Relaxed point defects in As4S3 (Pnma)

Each is one defect in a periodic cell, named by the atoms that it adds and removes. Nearby atoms may have rearranged, and its site needn't be the most stable one. Unless it was free, the lattice is the bulk crystal's, which may come from another functional.

One interstitial C atom (As32CS24), loosely relaxed in r2SCAN+rVV10:
57
Lattice="0 -9.8903 -6.5659 0 9.8903 -6.5659 11.2392 0 -6.5659" pbc="T T T"
As 10.118 1.17 -17.836
S 7.713 -0.696 -16.039
As 6.251 -1.247 -14.461
As 9.192 2.668 -14.202
C 11.178 2.421 -14.063
As 10.236 -2.306 -13.841
As 10.222 7.54 -13.8
S 2.302 -0.844 -13.406
S 9.105 -5.587 -12.86
S 8.832 0.92 -12.842
S 9.012 4.343 -12.746
As 2.039 -2.544 -11.956
S 11.004 -2.241 -11.755
As 4.752 -6.187 -11.728
As 4.99 1.192 -11.711
As 4.767 3.701 -11.717
S 11.041 7.463 -11.732
As 10.373 -6.229 -11.151
S 5.4 -2.619 -11.186
As 10.317 1.282 -11.169
S 5.417 7.376 -11.198
As 10.464 3.77 -11.125
As 7.642 -2.538 -11.014
As 7.651 7.518 -10.961
As 6.697 2.598 -10.589
As 6.587 -7.353 -10.53
S 3.289 -5.781 -10.104
S 3.637 0.651 -10.049
S 3.368 4.031 -10.027
S 7.79 -0.804 -9.598
S 7.907 -4.195 -9.524
S 7.918 5.809 -9.529
As 4.621 -2.612 -9.101
As 4.583 7.294 -9.135
S 0.736 1.92 -8.815
As 3.549 -7.46 -8.636
As 3.754 2.353 -8.567
S 5.791 -7.372 -8.454
As 0.866 -1.226 -8.507
S 5.996 2.525 -8.484
As 0.668 6.203 -8.482
As 0.707 -3.744 -8.376
As 6.352 -1.256 -7.96
As 6.451 -3.776 -7.901
As 6.408 6.125 -7.926
S 0.244 -7.44 -7.827
As 9.237 2.672 -7.832
S 2.3 -0.754 -6.881
S 2.119 5.67 -6.885
S 2.112 -4.145 -6.709
S 8.78 0.945 -6.473
As 0.9 2.455 -5.798
As 0.886 -7.614 -5.702
As 2.008 -2.36 -5.339
As 4.868 1.188 -5.133
S 3.419 0.715 -3.518
As 0.797 -1.167 -1.875

One interstitial C atom (As32CS24, charge -2), loosely relaxed in r2SCAN+rVV10:
57
Lattice="0 -9.8903 -6.5659 0 9.8903 -6.5659 11.2392 0 -6.5659" pbc="T T T"
As 10.406 1.213 -17.691
S 7.838 -0.753 -16.118
As 6.353 -1.164 -14.516
As 9.192 2.518 -14.38
C 11.045 2.491 -14.259
As 10.234 -2.382 -13.825
As 10.241 7.363 -13.808
S 2.233 -0.824 -13.437
S 9.049 -5.704 -12.903
S 8.733 0.834 -12.74
S 8.779 4.159 -12.736
As 2.059 -2.518 -11.974
As 4.741 -6.171 -11.776
S 11.058 -2.376 -11.76
As 5.108 1.216 -11.662
As 5.089 3.736 -11.678
S 11.062 7.385 -11.743
S 5.439 -2.456 -11.214
As 10.269 1.204 -11.208
As 10.306 3.726 -11.201
S 5.44 7.397 -11.212
As 10.448 -6.19 -11.113
As 7.684 -2.434 -10.987
As 7.683 7.403 -10.972
As 6.573 -7.422 -10.639
As 6.815 2.492 -10.392
S 3.538 4.169 -10.158
S 3.323 -5.728 -10.124
S 3.561 0.77 -10.139
S 7.859 -4.175 -9.576
S 7.841 -0.784 -9.478
S 7.854 5.743 -9.478
As 4.631 -2.502 -9.14
S 0.785 2.392 -9.137
As 4.618 7.414 -9.143
As 3.567 -7.424 -8.666
As 3.591 2.479 -8.646
S 5.807 -7.419 -8.547
As 0.767 -1.168 -8.507
As 0.742 6.087 -8.475
As 0.729 -3.707 -8.447
S 5.891 2.498 -8.368
As 6.389 -3.796 -7.955
As 6.372 -1.273 -7.884
As 6.375 6.202 -7.885
S 0.289 -7.443 -7.846
As 9.252 2.485 -7.773
S 2.249 -0.731 -6.915
S 2.22 5.678 -6.87
S 2.204 -4.127 -6.835
S 8.995 0.775 -6.353
As 0.715 2.458 -6.048
As 0.998 -7.453 -5.731
As 2.055 -2.395 -5.417
As 4.757 1.211 -5.219
S 3.335 0.778 -3.57
As 0.75 -1.264 -1.901

One interstitial C atom (As32CS24, charge -1, atomic moments summing to 0.5 μB), relaxed in r2SCAN+rVV10:
57
Lattice="0 -9.8903 -6.5659 0 9.8903 -6.5659 11.2392 0 -6.5659" pbc="T T T"
As 10.293 1.218 -17.75
S 7.808 -0.72 -16.096
As 6.335 -1.176 -14.497
As 9.192 2.514 -14.263
C 11.118 2.477 -14.163
As 10.238 -2.411 -13.853
As 10.23 7.397 -13.843
S 2.246 -0.831 -13.4
S 9.015 -5.704 -12.946
S 8.825 0.82 -12.788
S 8.879 4.2 -12.781
As 2.044 -2.557 -11.975
As 4.737 -6.171 -11.769
S 11.045 -2.339 -11.781
S 11.043 7.362 -11.773
As 5.047 1.215 -11.683
As 5.015 3.731 -11.695
As 10.344 -6.173 -11.18
S 5.424 -2.503 -11.21
As 10.335 1.224 -11.182
As 10.38 3.728 -11.184
S 5.427 7.431 -11.211
As 7.666 -2.501 -10.998
As 7.668 7.471 -10.989
As 6.559 -7.413 -10.621
As 6.792 2.498 -10.469
S 3.321 -5.735 -10.114
S 3.57 0.755 -10.1
S 3.533 4.16 -10.11
S 7.839 -4.209 -9.551
S 7.848 -0.818 -9.526
S 7.869 5.781 -9.529
As 4.612 -2.51 -9.138
As 4.605 7.417 -9.143
S 0.79 2.384 -9.011
As 3.561 -7.425 -8.651
As 3.682 2.464 -8.617
S 5.804 -7.411 -8.528
As 0.785 -1.23 -8.549
As 0.745 6.14 -8.512
As 0.749 -3.756 -8.425
S 5.961 2.493 -8.411
As 6.372 -3.784 -7.939
As 6.372 -1.258 -7.925
As 6.384 6.189 -7.928
S 0.287 -7.441 -7.838
As 9.263 2.492 -7.828
S 2.239 -0.728 -6.95
S 2.202 5.666 -6.905
S 2.21 -4.119 -6.789
S 8.954 0.797 -6.391
As 0.815 2.446 -5.92
As 0.942 -7.456 -5.706
As 2.046 -2.355 -5.411
As 4.759 1.206 -5.2
S 3.34 0.77 -3.548
As 0.769 -1.221 -1.882

One interstitial C atom (As32CS24, charge +1, atomic moments summing to 0.5 μB), loosely relaxed in r2SCAN+rVV10:
57
Lattice="0 -9.8903 -6.5659 0 9.8903 -6.5659 11.2392 0 -6.5659" pbc="T T T"
As 10.336 1.324 -17.851
S 7.882 -0.86 -15.97
As 6.272 -1.261 -14.464
As 9.301 2.649 -14.384
As 10.249 7.542 -13.883
As 9.678 -1.975 -13.687
S 2.32 -0.77 -13.582
C 10.433 -3.903 -13.389
S 9.359 -5.249 -12.942
S 8.94 0.962 -12.93
S 9.116 4.307 -12.883
As 2.044 -2.337 -11.99
S 10.903 -2.969 -11.922
As 4.891 3.637 -11.753
S 11.045 7.646 -11.811
As 4.871 -6.226 -11.727
As 4.849 1.118 -11.656
As 10.359 1.278 -11.24
As 10.495 3.797 -11.227
S 5.522 7.373 -11.22
As 10.944 -6.222 -11.078
S 5.345 -2.546 -11.114
As 7.584 -2.624 -11.016
As 7.747 7.33 -10.901
As 6.654 -7.545 -10.593
As 6.656 2.389 -10.526
S 3.465 -5.807 -10.06
S 3.464 4.151 -10.135
S 3.395 0.755 -10.013
S 7.914 -0.9 -9.623
S 7.802 -4.298 -9.548
S 7.842 5.661 -9.412
As 4.589 7.37 -9.195
As 4.665 -2.47 -9.001
As 3.647 -7.551 -8.661
As 3.632 2.504 -8.619
S 5.89 -7.576 -8.505
As 0.491 -1.512 -8.489
S 5.879 2.46 -8.447
As 0.744 6.145 -8.424
As 0.611 -4.031 -8.26
S 0.42 -7.431 -7.997
As 6.44 -3.79 -7.87
As 6.542 -1.264 -7.913
S 0.307 2.485 -7.903
As 9.472 2.768 -7.936
As 6.268 6.098 -7.89
S 2.353 -4.233 -6.885
S 1.886 -0.812 -6.868
S 2.178 5.76 -6.769
S 8.847 1.226 -6.494
As 1.117 -7.705 -5.793
As 1.004 2.46 -5.784
As 2.047 -2.524 -5.482
As 4.847 1.146 -5.237
S 3.413 0.689 -3.611
As 0.823 -1.233 -2.022

One interstitial C atom (As32CS24, charge +3, atomic moments summing to 0.5 μB), loosely relaxed in r2SCAN+rVV10:
57
Lattice="0 -9.8903 -6.5659 0 9.8903 -6.5659 11.2392 0 -6.5659" pbc="T T T"
As 10.354 1.172 -17.74
S 7.697 -0.559 -16.127
As 6.317 -1.026 -14.455
As 6.381 -3.538 -14.441
As 9.68 2.445 -14.324
As 9.979 -2.632 -13.754
As 10.038 7.638 -13.809
S 2.152 -0.766 -13.352
S 9.057 -5.756 -12.887
S 9.667 4.229 -12.906
S 9.682 0.729 -12.819
As 1.85 -2.402 -11.889
S 10.814 -2.532 -11.68
S 10.846 7.497 -11.729
As 4.812 1.197 -11.393
As 4.712 3.739 -11.432
As 6.16 -7.373 -11.259
As 10.399 -6.191 -11.175
S 5.279 7.531 -11.125
S 5.25 -2.66 -11.022
As 7.505 -2.598 -10.976
As 7.534 7.604 -10.989
As 6.709 2.559 -10.465
S 3.065 -5.658 -10.324
S 7.728 -0.876 -9.55
S 3.6 0.674 -9.594
S 3.468 4.215 -9.646
S 7.828 -4.291 -9.539
S 7.797 5.913 -9.539
S 5.708 -7.36 -9.088
As 4.535 7.561 -9.027
As 3.501 -7.406 -8.928
As 4.58 -2.704 -8.9
As 0.474 -1.352 -8.471
As 0.507 6.287 -8.491
As 0.517 -3.867 -8.366
S 0.619 2.428 -8.389
As 4.019 2.477 -8.386
S 6.217 2.562 -8.283
S 0.367 -7.473 -7.805
As 6.489 -3.885 -7.82
As 6.398 -1.375 -7.838
As 9.361 2.45 -7.766
S 2.037 -4.242 -6.776
S 1.884 -0.847 -6.826
S 1.906 5.758 -6.849
C 3.465 2.479 -6.499
S 8.992 0.778 -6.313
As 1.469 2.46 -6.34
As 0.991 -7.494 -5.67
As 4.429 0.861 -5.554
As 4.383 4.126 -5.561
As 1.816 -2.602 -5.313
As 0.229 4.2 -5.077
As 0.283 0.71 -5.042
S 3.138 0.706 -3.745
As 0.64 -1.089 -1.827
